Relaxed structures from a DFT study of interstitial F in amorphous In-Ga oxide (In:Ga = 1:5)

They can include metastable forms and reference structures, such as a clean host or a free molecule. Learned potentials proposed many of the starting structures, and made any amorphous part.

A periodic cell (FGa60In12O108, charge -1), relaxed in r2SCAN:
181
Lattice="13.1346 0 0 0 13.1346 0 0 0 13.1346" pbc="T T T"
O 6.64 9.593 0.199
O 9.286 1.879 0.282
Ga 0.568 6.451 0.418
O 1.1 12.594 0.444
Ga 2.133 9.395 0.591
Ga 10.479 7.563 0.707
O 9.357 9.079 0.733
O 11.703 10.925 0.76
O 7.78 4.581 0.953
Ga 0.066 3.273 1.114
O 8.716 11.589 1.102
Ga 3.178 2.091 1.155
O 4.571 7.311 1.156
O 1.801 7.662 1.202
O 6.855 0.676 1.338
In 6.441 2.94 1.464
O 0.038 5.096 1.556
O 11.96 2.122 1.666
O 3.491 0.363 1.847
Ga 10.205 2.138 1.859
O 4.391 3.23 1.879
In 5.519 9.067 1.887
Ga 5.208 12.816 1.859
O 1.584 2.53 1.953
O 9.973 6.376 2.036
Ga 2.004 12.386 1.992
O 2.223 10.511 2.132
O 11.659 8.248 2.213
Ga 8.585 10.152 2.323
Ga 8.21 12.898 2.277
Ga 8.791 5.054 2.402
Ga 11.742 10.079 2.419
Ga 3.187 7.177 2.532
O 5.362 11.072 2.479
O 9.805 3.632 2.933
O 2.602 5.453 2.85
O 7.451 8.783 2.858
O 9.513 0.806 3.022
O 10.153 10.441 3.317
Ga 3.794 4.128 3.415
O 1.309 0.027 3.501
O 6.794 3.046 3.486
Ga 10.9 7.174 3.489
O 4.367 8.354 3.465
In 0.665 5.276 3.607
O 12.971 10.454 3.632
O 7.827 11.584 3.574
O 5.616 0.233 3.69
Ga 1.301 1.962 3.717
Ga 1.506 9.79 3.706
O 7.825 5.855 3.767
O 1.797 7.978 3.89
O 0.061 3.326 4.183
O 4.937 5.26 4.189
O 11.844 5.814 4.215
Ga 6.083 11.615 4.191
Ga 7.944 7.67 4.281
O 2.93 2.764 4.351
Ga 6.585 4.643 4.438
In 11.038 3.908 4.626
O 9.731 7.985 4.622
Ga 9.762 0.806 4.902
Ga 10.03 10.575 5.149
In 6.256 1.615 5.156
O 11.213 1.861 5.157
Ga 4.956 8.627 5.185
O 5.021 10.503 5.317
O 1.832 10.643 5.331
Ga 1.487 12.536 5.282
O 6.644 7.948 5.546
O 1.156 1.347 5.606
O 1.195 5.84 5.554
O 8.293 1.623 5.656
Ga 2.036 7.464 5.673
O 9.78 12.321 5.746
O 3.224 13.094 5.901
O 9.555 4.452 6.035
O 11.478 9.673 5.983
Ga 3.079 1.956 6.061
Ga 12.784 2.262 6.125
O 6.845 3.894 6.077
O 6.318 12.555 6.082
O 3.768 7.69 6.202
O 13.032 12.053 6.23
O 8.638 9.997 6.3
Ga 0.162 10.15 6.368
O 4.812 2.3 6.503
Ga 4.55 11.962 6.46
O 12.2 3.932 6.737
Ga 8.466 3.145 6.803
Ga 12.997 5.646 6.84
Ga 10.539 8.31 6.789
O 1.032 8.482 6.825
O 11.506 6.71 6.981
O 9.034 7.23 7.027
In 8.078 11.921 7.05
Ga 9.951 5.673 7.342
O 3.816 5.2 7.37
O 2.175 2.84 7.524
In 7.492 8.5 7.503
O 12.557 1.494 7.825
In 5.578 4.102 7.766
Ga 4.313 7.011 7.926
Ga 12.819 12.805 7.873
O 9.586 2.22 8.025
O 5.461 8.625 8.019
O 6.78 1.454 8.198
Ga 2.336 4.589 8.238
O 4.325 11.401 8.187
F 7.718 4.1 8.344
O 0.857 5.617 8.298
O 0.118 10.166 8.327
O 1.388 12.862 8.538
O 10.379 9.198 8.577
Ga 1.454 8.785 8.709
O 7.296 10.495 8.74
O 3.645 0.729 8.844
Ga 1.976 1.512 8.791
In 11.426 3.008 8.783
O 5.737 6.075 8.762
O 10.241 4.857 8.927
O 2.838 7.472 8.921
O 8.699 12.652 8.884
Ga 5.469 10.178 8.955
O 11.499 12.148 8.964
Ga 8.369 1.347 9.081
Ga 5.276 1.441 9.219
Ga 11.703 10.317 9.258
Ga 2.849 11.985 9.317
O 8.082 7.543 9.448
O 5.126 3.244 9.682
O 2.499 10.104 9.687
Ga 9.64 8.278 10.036
O 2.422 4.699 10.109
O 1.15 2.165 10.23
Ga 6.791 6.473 10.166
O 0.696 7.892 10.205
Ga 8.289 11.358 10.199
O 12.385 4.226 10.272
Ga 11 5.376 10.526
Ga 2.069 6.538 10.486
O 11.026 1.737 10.579
O 11.016 7.201 10.591
Ga 11.2 13.056 10.564
O 5.072 10.143 10.729
O 5.515 0.545 10.801
O 8.306 1.765 10.868
Ga 0.929 3.955 11.047
O 7.21 4.896 11.078
Ga 3.39 9.38 11.138
O 11.61 9.886 11.059
O 2.65 12.524 11.088
O 8.776 9.532 11.187
O 9.794 12.104 11.208
Ga 5.6 3.856 11.369
Ga 12.561 8.338 11.426
O 3.319 7.563 11.514
O 12.702 12.659 11.529
O 7.242 11.804 11.63
O 6.307 7.436 11.721
Ga 9.789 2.469 11.756
O 9.969 4.353 11.825
Ga 4.063 0.235 11.855
In 1.136 0.928 11.935
O 1.073 5.736 11.96
In 7.104 0.707 12.242
O 4.575 5.013 12.273
Ga 5.771 10.856 12.305
Ga 8.397 5.174 12.443
O 3.124 1.669 12.529
Ga 4.686 6.771 12.533
Ga 7.798 8.423 12.465
O 0.772 9.693 12.515
O 6.131 2.568 12.607
O 0.542 2.909 12.551
O 8.963 6.932 12.607
In 9.961 10.761 12.722
Ga 13.12 11.345 12.764
O 12.134 7.356 12.949
O 3.679 9.892 12.902
O 5.064 12.381 13.092

A periodic cell (FGa60In12O108, charge -1), relaxed in HSE06:
181
Lattice="13.1346 0 0 0 13.1346 0 0 0 13.1346" pbc="T T T"
O 6.631 9.589 0.186
O 9.295 1.881 0.275
Ga 0.566 6.445 0.415
O 1.095 12.606 0.455
Ga 2.111 9.395 0.593
Ga 10.476 7.563 0.709
O 9.359 9.081 0.73
O 11.684 10.939 0.774
O 7.784 4.573 0.951
Ga 0.068 3.265 1.11
O 4.562 7.325 1.144
O 8.716 11.581 1.105
Ga 3.172 2.079 1.17
O 1.793 7.659 1.2
O 6.843 0.67 1.327
In 6.427 2.951 1.468
O 0.056 5.086 1.552
O 11.95 2.132 1.655
O 3.494 0.352 1.852
Ga 10.199 2.135 1.856
O 4.382 3.226 1.881
In 5.522 9.063 1.879
Ga 5.206 12.796 1.855
O 1.58 2.521 1.957
O 9.979 6.362 2.023
Ga 1.997 12.393 1.999
O 2.202 10.52 2.13
O 11.636 8.253 2.215
Ga 8.583 10.149 2.327
Ga 8.2 12.893 2.267
Ga 8.792 5.051 2.396
Ga 11.72 10.08 2.427
Ga 3.185 7.184 2.529
O 5.354 11.057 2.479
O 7.446 8.779 2.838
O 9.8 3.629 2.931
O 2.596 5.465 2.865
O 9.493 0.809 3.016
O 10.138 10.437 3.335
Ga 3.784 4.131 3.413
O 1.315 0.035 3.511
O 6.773 3.039 3.486
Ga 10.888 7.166 3.483
O 4.397 8.329 3.459
In 0.659 5.264 3.601
O 12.956 10.448 3.628
O 7.81 11.578 3.555
O 5.619 0.216 3.684
Ga 1.298 1.966 3.725
O 7.809 5.847 3.746
Ga 1.494 9.808 3.706
O 1.827 8.011 3.891
O 0.053 3.326 4.17
O 4.936 5.245 4.184
O 11.839 5.802 4.19
Ga 6.076 11.601 4.186
Ga 7.934 7.66 4.256
O 2.923 2.771 4.354
Ga 6.579 4.636 4.44
In 11.037 3.906 4.614
O 9.71 7.97 4.597
Ga 9.745 0.81 4.896
In 6.259 1.595 5.131
O 11.198 1.864 5.147
Ga 4.961 8.622 5.179
Ga 10.019 10.573 5.166
O 5.008 10.501 5.309
O 1.814 10.663 5.325
Ga 1.485 12.551 5.292
O 1.182 5.872 5.528
O 6.658 7.964 5.537
O 1.15 1.36 5.61
O 8.28 1.645 5.643
Ga 2.042 7.482 5.667
O 9.747 12.326 5.734
O 3.225 13.102 5.911
O 9.568 4.453 6.031
O 11.477 9.679 5.995
Ga 3.097 1.96 6.059
Ga 12.764 2.251 6.12
O 6.863 3.952 6.096
O 6.32 12.535 6.075
O 3.777 7.689 6.202
O 8.636 10.011 6.327
O 13.04 12.063 6.253
Ga 0.167 10.163 6.379
O 4.84 2.313 6.461
Ga 4.55 11.959 6.459
O 12.203 3.929 6.717
Ga 8.467 3.157 6.797
Ga 13.009 5.633 6.823
Ga 10.581 8.322 6.845
O 1.053 8.504 6.825
O 11.53 6.712 6.97
O 9.072 7.254 7.046
In 8.068 11.924 7.063
Ga 9.978 5.683 7.318
O 3.825 5.198 7.385
O 2.219 2.825 7.539
In 7.506 8.502 7.489
O 12.539 1.501 7.82
In 5.58 4.109 7.762
Ga 4.319 7.013 7.927
Ga 12.832 12.822 7.889
O 9.581 2.219 8.016
O 5.484 8.624 8.021
O 6.774 1.375 8.22
Ga 2.346 4.583 8.242
O 4.322 11.388 8.181
O 0.865 5.597 8.275
O 0.122 10.156 8.334
F 7.7 4.025 8.372
O 1.403 12.874 8.54
O 10.405 9.201 8.599
Ga 1.462 8.782 8.713
Ga 2.013 1.509 8.811
In 11.411 3.004 8.775
O 5.748 6.079 8.753
O 7.294 10.514 8.752
O 3.667 0.716 8.855
O 10.251 4.858 8.901
O 2.839 7.466 8.917
O 8.732 12.644 8.877
Ga 5.475 10.177 8.955
O 11.535 12.152 8.991
Ga 8.375 1.336 9.074
Ga 5.289 1.433 9.248
Ga 11.723 10.325 9.279
Ga 2.853 11.978 9.318
O 8.085 7.56 9.444
O 5.147 3.241 9.675
O 2.508 10.099 9.69
Ga 9.644 8.283 10.046
O 2.407 4.701 10.109
O 1.171 2.159 10.238
Ga 6.797 6.487 10.157
O 0.702 7.895 10.214
Ga 8.297 11.369 10.199
O 12.373 4.214 10.262
Ga 10.99 5.367 10.509
Ga 2.072 6.538 10.489
O 11.01 1.734 10.571
O 11.006 7.188 10.597
Ga 11.201 13.058 10.579
O 5.074 10.15 10.729
O 5.498 0.567 10.845
O 8.309 1.748 10.862
Ga 0.918 3.953 11.043
O 7.21 4.916 11.076
Ga 3.397 9.377 11.139
O 11.606 9.87 11.064
O 2.643 12.529 11.082
O 8.774 9.532 11.192
O 9.807 12.083 11.209
Ga 5.612 3.867 11.363
Ga 12.565 8.337 11.435
O 3.332 7.559 11.498
O 7.247 11.832 11.622
O 12.693 12.674 11.559
Ga 9.781 2.47 11.749
O 6.308 7.438 11.714
O 9.951 4.351 11.804
Ga 4.046 0.216 11.877
In 1.134 0.931 11.939
O 1.067 5.736 11.956
In 7.099 0.729 12.242
O 4.587 5.019 12.264
Ga 5.796 10.865 12.29
Ga 8.393 5.178 12.443
O 0.541 2.906 12.547
Ga 4.689 6.773 12.528
Ga 7.797 8.423 12.46
O 0.74 9.704 12.54
O 3.114 1.646 12.552
O 6.157 2.594 12.612
O 8.953 6.933 12.617
In 9.955 10.761 12.732
Ga 13.107 11.361 12.792
O 3.645 9.883 12.896
O 12.133 7.355 12.954
O 5.049 12.353 13.096
